Relaxed structures from a DFT study of an O vacancy near the interface of SiO2 on Si(111)

They can include metastable forms and reference structures, such as a clean host or a free molecule. Learned potentials proposed many of the starting structures, and made any amorphous part.

A periodic cell (H6O84Si182, charge +1, net moment 1 μB), relaxed in HSE06:
272
Lattice="11.5491 0 0 0 13.3358 0 -0.2515 0.7446 30.4363" pbc="T T T"
Si 7.536 0.21 0.688
Si 11.324 0.218 0.704
Si 1.948 3.453 0.658
Si 9.468 3.708 0.669
Si 11.513 6.92 0.732
Si 3.707 6.966 0.75
Si 9.495 10.208 0.698
Si 1.804 10.286 0.732
Si 5.576 10.372 0.727
Si 3.735 0.37 0.809
Si 5.604 3.607 0.79
Si 7.64 6.871 0.825
Si 11.431 2.497 1.329
Si 7.57 2.479 1.389
Si 1.849 5.72 1.44
Si 7.522 9.159 1.402
Si 1.784 12.527 1.447
Si 5.644 5.838 1.505
Si 11.444 9.149 1.5
Si 3.714 9.182 1.536
Si 9.446 12.433 1.508
Si 9.584 5.865 1.605
Si 5.62 12.536 1.585
Si 3.766 2.496 1.743
Si 7.618 2.49 3.791
Si 11.431 2.499 3.757
Si 1.838 5.777 3.816
Si 7.572 9.146 3.792
Si 11.446 9.144 3.849
Si 1.806 12.5 3.819
Si 5.668 5.836 3.86
Si 9.561 5.801 3.936
Si 3.743 9.165 3.877
Si 5.654 12.503 3.918
Si 9.495 12.466 3.853
Si 3.757 2.498 4.032
Si 1.786 1.373 4.637
Si 9.527 1.369 4.591
Si 7.596 4.705 4.616
Si 11.48 4.68 4.65
Si 1.821 8.014 4.607
Si 5.67 8.052 4.646
Si 9.506 8.056 4.626
Si 7.58 11.354 4.639
Si 11.439 11.374 4.62
Si 5.71 1.383 4.68
Si 3.757 4.735 4.692
Si 3.717 11.388 4.659
Si 1.808 1.368 7.001
Si 5.711 1.374 7.022
Si 9.539 1.374 6.961
Si 3.768 4.723 7.028
Si 7.615 4.709 6.973
Si 11.477 4.693 6.999
Si 1.836 8.023 6.964
Si 5.689 8.048 6.999
Si 9.529 8.044 6.992
Si 3.743 11.378 7.012
Si 7.609 11.357 6.993
Si 11.453 11.371 6.976
Si 9.536 3.594 7.749
Si 7.628 0.246 7.77
Si 11.44 0.249 7.783
Si 3.758 0.271 7.78
Si 1.844 3.59 7.785
Si 5.703 3.602 7.772
Si 3.761 6.941 7.783
Si 7.607 6.928 7.781
Si 11.463 6.926 7.761
Si 1.816 10.243 7.759
Si 5.679 10.269 7.784
Si 9.538 10.262 7.786
Si 3.774 0.268 10.148
Si 1.856 3.594 10.132
Si 5.728 3.599 10.114
Si 9.55 3.6 10.099
Si -0.063 6.928 10.123
Si 3.778 6.93 10.128
Si 7.622 6.929 10.145
Si 1.826 10.236 10.113
Si 5.7 10.267 10.139
Si 9.556 10.262 10.148
Si 7.632 13.581 10.122
Si 11.45 13.581 10.141
Si -0.087 2.482 10.877
Si 3.801 2.514 10.892
Si 7.646 2.467 10.888
Si 1.863 5.813 10.919
Si 5.69 5.807 10.918
Si 9.562 5.822 10.892
Si 3.765 9.152 10.887
Si 7.631 9.158 10.922
Si 1.837 12.456 10.88
Si 5.706 12.487 10.932
Si -0.088 9.133 10.956
Si 9.528 12.477 10.962
Si -0.068 2.483 13.217
Si 3.83 2.542 13.235
Si 7.675 2.461 13.236
Si 9.591 5.824 13.241
Si 3.776 9.149 13.226
Si 1.844 12.437 13.225
Si 1.89 5.813 13.28
Si 5.696 5.794 13.275
Si -0.086 9.122 13.333
Si 7.651 9.158 13.281
Si 5.718 12.489 13.3
Si 9.517 12.482 13.333
Si 1.899 1.367 13.824
Si 7.668 4.692 13.943
Si 5.728 1.407 14.023
Si -0.04 4.696 14.02
Si 5.709 8.038 13.96
Si 3.783 11.355 14.024
Si 9.591 1.383 14.105
Si 1.885 8.03 14.063
Si 9.523 8.005 14.139
Si -0.105 11.365 14.064
Si 3.782 4.725 14.189
Si 7.603 11.346 14.176
Si 1.961 1.344 16.103
Si 7.705 4.66 16.259
Si 5.722 8.036 16.279
Si 5.741 1.423 16.367
Si 0.011 4.702 16.366
Si 1.916 8.034 16.418
Si 3.768 11.341 16.371
Si 11.403 11.357 16.421
Si 9.641 1.403 16.492
Si 9.501 7.938 16.534
Si 3.8 4.738 16.635
Si 7.576 11.318 16.591
Si 0.11 13.617 17.05
Si 3.826 13.583 17.016
Si 1.853 3.444 17.141
Si 1.797 10.275 17.098
Si 7.641 13.632 17.123
Si 5.822 3.65 17.194
Si 9.635 3.677 17.21
Si 7.475 6.786 17.186
Si -0.008 6.918 17.158
Si 3.889 7.053 17.333
Si 5.588 10.152 17.279
Si 9.523 10.159 17.307
H 3.76 13.626 18.494
O 0.623 13.772 18.62
O 7.462 0.499 18.747
O 1.598 2.975 18.719
O 6.956 6.465 18.746
O 1.695 10.319 18.73
O 6.134 3.906 18.808
O 9.728 3.924 18.845
O 4.203 7.44 18.936
O 5.295 9.85 18.896
O 9.595 9.95 18.955
Si 1.268 1.611 19.528
Si 0.196 6.825 19.484
Si 6.599 5.183 19.701
H 1.224 5.839 19.891
Si 4.596 8.736 19.873
O 10.275 6.29 20.017
O 0.644 8.287 20.079
Si 1.663 9.554 20.142
O 8.002 11.647 20.079
Si 8.077 13.252 20.098
Si 9.56 4.834 20.181
O 2.596 1.077 20.281
O 9.609 13.714 20.252
Si 8.952 10.377 20.372
O 7.977 4.909 20.502
O 3.188 9.19 20.52
O 0.17 1.883 20.676
O 5.397 5.393 20.784
O 8.042 9.244 21.066
O 5.582 8.539 21.176
O 1.161 10.621 21.235
O 7.255 13.817 21.326
Si 10.679 0.852 21.353
O 10.097 10.726 21.44
O 10.247 4.148 21.451
O 4.816 1.422 21.578
Si 3.217 1.481 21.706
O -0.09 12.896 21.913
Si -0.065 11.288 22.014
O 2.716 2.977 22.1
Si 6.782 9.19 22.078
Si 6.14 0.935 22.349
Si 5.221 5.514 22.387
O 9.987 1.73 22.528
O 1.48 7.064 22.591
O 6.409 10.654 22.67
Si 10.427 3.276 22.775
O 3.992 6.472 22.848
O 6.639 6.071 22.888
O 2.712 13.813 22.884
H 0.693 7.47 22.953
O 6.775 2.135 23.216
O 5.088 4.116 23.199
O 0.388 3.3 23.271
O 5.765 13.07 23.335
Si 1.961 3.408 23.471
O 7.222 8.417 23.457
Si 2.556 6.419 23.609
O 0.082 10.88 23.561
Si 6.148 11.634 23.924
O 9.582 3.925 23.97
O 2.299 4.879 23.953
Si 6.047 3.22 24.14
Si 7.135 6.955 24.123
Si 2.338 0.788 24.434
O 2.41 2.384 24.641
O 8.526 6.289 24.663
O 0.815 13.699 24.723
O 4.885 11.161 24.805
H 9.913 13.146 24.771
O 7.189 4.051 24.933
O 7.405 11.781 24.949
Si 8.663 4.699 24.996
Si 0.793 10.661 24.976
O 2.362 10.993 25.004
O 2.417 7.141 25.059
O 5.134 2.469 25.248
O 0.693 9.105 25.343
O 6.075 6.89 25.359
O 3.363 13.346 25.409
Si 3.63 11.763 25.612
Si 11.121 13.154 25.588
O 0.035 11.64 26.036
Si 1.566 7.997 26.125
O 9.282 4.497 26.492
Si 7.604 12.022 26.54
O 5.128 4.629 26.558
Si 4.88 3.053 26.734
Si 5.732 6.089 26.722
O 10.83 0.753 26.881
O 7.447 13.601 26.909
O 0.437 7.233 27.017
O 9.052 11.466 26.959
O 2.642 8.623 27.155
O 3.891 11.534 27.195
O 3.427 2.926 27.387
O 6.506 11.198 27.367
O 4.622 6.879 27.54
O 7.107 5.885 27.556
O 5.866 2.261 27.735
O 9.47 7.045 27.739
O 10.569 9.412 27.731
Si 9.382 3.709 27.875
Si 7.19 1.406 28.016
O 8.384 2.491 27.99
Si 10.851 7.853 27.998
O 1.403 1.599 28.146
Si 3.854 8.154 28.108
Si 5.102 10.914 28.073
Si 10.07 10.92 28.11
Si -0.188 1.567 28.157
O 10.845 3.127 28.154
O 4.942 9.323 28.21
Si 8.28 6.339 28.521
Si 2.625 2.486 28.698
O 8.982 4.845 29.129
O 7.166 0.769 29.49
O 10.843 0.851 29.503
O 2.06 3.784 29.52
O 11.279 7.6 29.527
O 9.196 10.862 29.493
O 3.515 1.508 29.636
O 3.281 7.772 29.555
O 5.114 11.496 29.57
H 5.222 4.33 29.741
O 7.66 7.263 29.654
H 1.572 10.987 29.675

A periodic cell (H6O84Si182), relaxed in HSE06:
272
Lattice="11.5491 0 0 0 13.3358 0 -0.2515 0.7446 30.4363" pbc="T T T"
Si 9.518 3.601 0.551
Si 7.597 0.209 0.665
Si 11.457 0.284 0.687
Si 0.02 6.872 0.726
Si 3.731 6.905 0.735
Si 9.507 10.2 0.663
Si 1.825 10.281 0.719
Si 5.577 10.358 0.72
Si 3.775 0.407 0.804
Si 1.947 3.464 0.772
Si 5.67 3.592 0.839
Si 7.612 6.953 0.824
Si 7.636 2.458 1.427
Si 11.444 2.507 1.443
Si 9.571 5.806 1.435
Si 9.542 12.448 1.415
Si 1.879 5.718 1.524
Si 5.677 5.83 1.532
Si 3.724 9.143 1.497
Si 11.458 9.126 1.451
Si 7.536 9.205 1.478
Si 1.85 12.521 1.453
Si 5.66 12.539 1.533
Si 3.808 2.511 1.78
Si 7.636 2.473 3.805
Si 11.457 2.496 3.818
Si 9.56 5.806 3.805
Si 11.455 9.141 3.812
Si 7.588 9.177 3.837
Si 1.84 12.5 3.82
Si 9.541 12.473 3.79
Si 1.857 5.777 3.872
Si 5.685 5.831 3.878
Si 3.756 9.15 3.85
Si 5.678 12.506 3.88
Si 3.781 2.494 4.064
Si 9.546 1.358 4.603
Si 7.628 4.703 4.596
Si 11.462 4.701 4.64
Si 1.828 8.023 4.606
Si 9.522 8.038 4.594
Si 5.681 8.054 4.647
Si 3.749 11.379 4.636
Si 7.615 11.389 4.625
Si 11.462 11.37 4.594
Si 1.81 1.367 4.664
Si 5.731 1.372 4.691
Si 3.778 4.732 4.721
Si 1.82 1.361 7.017
Si 5.718 1.366 7.029
Si 9.544 1.365 6.967
Si 3.776 4.721 7.048
Si 7.629 4.712 6.956
Si 11.468 4.706 6.989
Si 1.839 8.033 6.961
Si 9.536 8.038 6.965
Si 5.692 8.05 6.997
Si 3.759 11.376 6.994
Si 7.624 11.376 6.98
Si 11.46 11.372 6.956
Si 9.539 3.592 7.748
Si 1.824 10.252 7.749
Si 7.635 0.249 7.786
Si 11.445 0.243 7.786
Si 3.767 0.264 7.786
Si 1.837 3.594 7.779
Si 5.716 3.601 7.767
Si 3.762 6.946 7.783
Si 7.614 6.929 7.769
Si 11.465 6.933 7.758
Si 5.694 10.274 7.772
Si 9.544 10.26 7.763
Si 1.844 3.594 10.127
Si 5.726 3.598 10.109
Si 9.544 3.6 10.097
Si -0.068 6.934 10.116
Si 3.77 6.934 10.126
Si 7.617 6.934 10.135
Si 1.821 10.245 10.102
Si 5.698 10.271 10.128
Si 9.55 10.265 10.129
Si 7.627 13.581 10.132
Si 11.444 13.579 10.143
Si 3.77 0.264 10.15
Si 3.794 2.514 10.886
Si 7.64 2.468 10.891
Si 11.452 2.482 10.882
Si 1.853 5.815 10.913
Si 5.685 5.809 10.91
Si 9.556 5.827 10.883
Si 11.454 9.14 10.944
Si 3.758 9.159 10.876
Si 7.627 9.164 10.915
Si 1.83 12.459 10.885
Si 5.699 12.485 10.935
Si 9.521 12.474 10.964
Si -0.089 2.484 13.224
Si 3.814 2.54 13.233
Si 7.658 2.462 13.235
Si 9.577 5.832 13.23
Si 3.755 9.155 13.214
Si 1.825 12.442 13.228
Si 1.87 5.813 13.271
Si 5.682 5.796 13.268
Si -0.105 9.132 13.32
Si 7.635 9.168 13.276
Si 5.699 12.487 13.299
Si 9.499 12.483 13.335
Si 1.88 1.37 13.834
Si 7.658 4.695 13.932
Si 5.688 8.045 13.939
Si 5.713 1.402 14.025
Si -0.062 4.7 14.02
Si 1.86 8.033 14.047
Si 3.761 11.357 14.025
Si 9.566 1.384 14.115
Si 9.506 8.014 14.131
Si 11.425 11.369 14.069
Si 3.762 4.726 14.177
Si 7.581 11.355 14.184
Si 1.925 1.347 16.116
Si 7.69 4.659 16.244
Si 5.686 8.042 16.253
Si 5.713 1.414 16.37
Si -0.025 4.712 16.365
Si 1.874 8.036 16.399
Si 3.732 11.342 16.37
Si 11.37 11.364 16.425
Si 9.598 1.405 16.506
Si 9.471 7.954 16.527
Si 3.766 4.734 16.618
Si 7.536 11.335 16.602
Si 3.793 13.583 17.021
Si 1.81 3.451 17.145
Si 7.444 6.794 17.143
Si 1.76 10.271 17.095
Si 0.065 13.625 17.057
Si 5.794 3.648 17.151
Si 9.612 3.676 17.231
Si -0.047 6.926 17.166
Si 7.604 13.642 17.185
Si 3.847 7.051 17.296
Si 5.55 10.151 17.271
Si 9.478 10.176 17.306
H 3.738 13.616 18.5
O 0.544 0.46 18.634
O 1.524 2.994 18.722
O 6.912 6.478 18.695
O 1.654 10.295 18.727
O 7.429 0.517 18.812
O 6.13 3.891 18.757
O 9.73 3.904 18.869
O 4.133 7.44 18.897
O 5.25 9.838 18.884
O 9.528 9.997 18.954
Si 1.204 1.63 19.538
Si 0.181 6.81 19.494
Si 6.563 5.187 19.637
Si 4.547 8.714 19.848
H 1.23 5.831 19.853
O 10.279 6.253 20.048
O 0.618 8.27 20.104
Si 1.626 9.548 20.149
O 2.553 1.093 20.245
Si 9.525 4.814 20.204
O 7.968 11.697 20.163
Si 8.032 13.304 20.189
O 7.933 4.92 20.444
Si 8.898 10.397 20.386
O 9.551 13.799 20.351
O 3.154 9.184 20.519
O 0.148 1.893 20.723
O 5.32 5.4 20.662
O 7.987 9.239 21.035
O 5.545 8.464 21.122
O 1.124 10.627 21.229
O 7.227 0.538 21.436
Si 10.659 0.881 21.439
O 10.062 10.7 21.44
O 4.773 1.369 21.536
O 10.111 4.134 21.526
Si 3.177 1.452 21.681
O -0.143 12.88 21.933
Si 6.724 9.128 22.039
Si -0.109 11.27 22.025
O 2.732 2.947 22.123
Si 5.206 5.513 22.272
Si 6.018 0.863 22.414
O 1.41 6.79 22.573
O 6.289 10.571 22.619
O 10.051 1.761 22.661
O 6.656 6.074 22.682
O 3.964 6.441 22.774
O 2.65 13.761 22.824
Si 10.447 3.331 22.869
H 0.617 7.18 22.94
O 5.137 4.088 23.026
O 0.442 3.451 23.218
O 5.574 12.92 23.257
O 7.159 8.375 23.426
O 6.508 1.952 23.482
Si 2.001 3.379 23.508
Si 2.567 6.326 23.608
O 0.02 10.819 23.556
Si 6.017 11.522 23.887
Si 7.068 6.872 24.006
O 9.718 3.981 24.138
O 2.474 4.791 24.065
Si 5.964 3.296 24.157
Si 2.267 0.685 24.382
O 2.338 2.273 24.636
O 8.459 6.297 24.632
O 0.754 13.561 24.646
O 7.237 4.045 24.772
O 4.79 11.024 24.802
O 7.291 11.708 24.88
H 9.846 13.134 24.942
O 2.359 7.137 25.002
Si 0.697 10.563 24.987
O 2.277 10.854 25.01
Si 8.657 4.729 25.063
O 5.856 6.626 25.069
O 0.554 9 25.316
O 3.304 13.232 25.334
O 4.979 3.028 25.403
Si 3.535 11.653 25.596
Si 11.127 13.067 25.643
O -0.026 11.54 26.049
Si 1.448 7.904 26.091
Si 7.51 11.851 26.48
O 9.073 4.6 26.619
Si 5.812 6.366 26.671
O 0.336 7.069 26.947
O 8.873 11.079 26.882
O 7.496 13.404 26.926
Si 5.169 3.368 26.97
O 11.062 13.987 26.953
O 5.927 4.806 27.101
O 7.047 7.271 27.155
O 2.439 8.547 27.199
O 3.777 11.479 27.191
O 4.404 6.841 27.269
O 6.363 11.069 27.287
O 6.008 2.171 27.641
O 3.747 3.427 27.709
O 8.578 2.292 27.758
O 10.966 3.172 27.812
O 10.662 9.313 27.849
Si 7.33 1.311 27.948
O 1.644 1.869 27.891
Si 9.427 3.652 27.884
Si 0.052 1.698 28.037
O 9.456 7.032 28.119
Si 10.925 7.715 28.09
Si 3.713 8.051 28.059
Si 9.187 10.002 28.059
Si 4.982 10.829 28.055
Si 8.071 7.906 28.215
O 4.774 9.245 28.182
Si 2.745 2.698 28.729
O 9.169 4.345 29.329
O 7.273 0.779 29.465
O 11.2 1.098 29.481
O 0.043 7.51 29.539
O 3.307 7.577 29.535
O 9.178 10.841 29.453
O 5.105 11.415 29.544
O 3.525 1.603 29.646
O 2.003 3.846 29.618
O 7.315 7.689 29.622
H 1.598 11.009 29.663
H 5.269 4.324 29.796
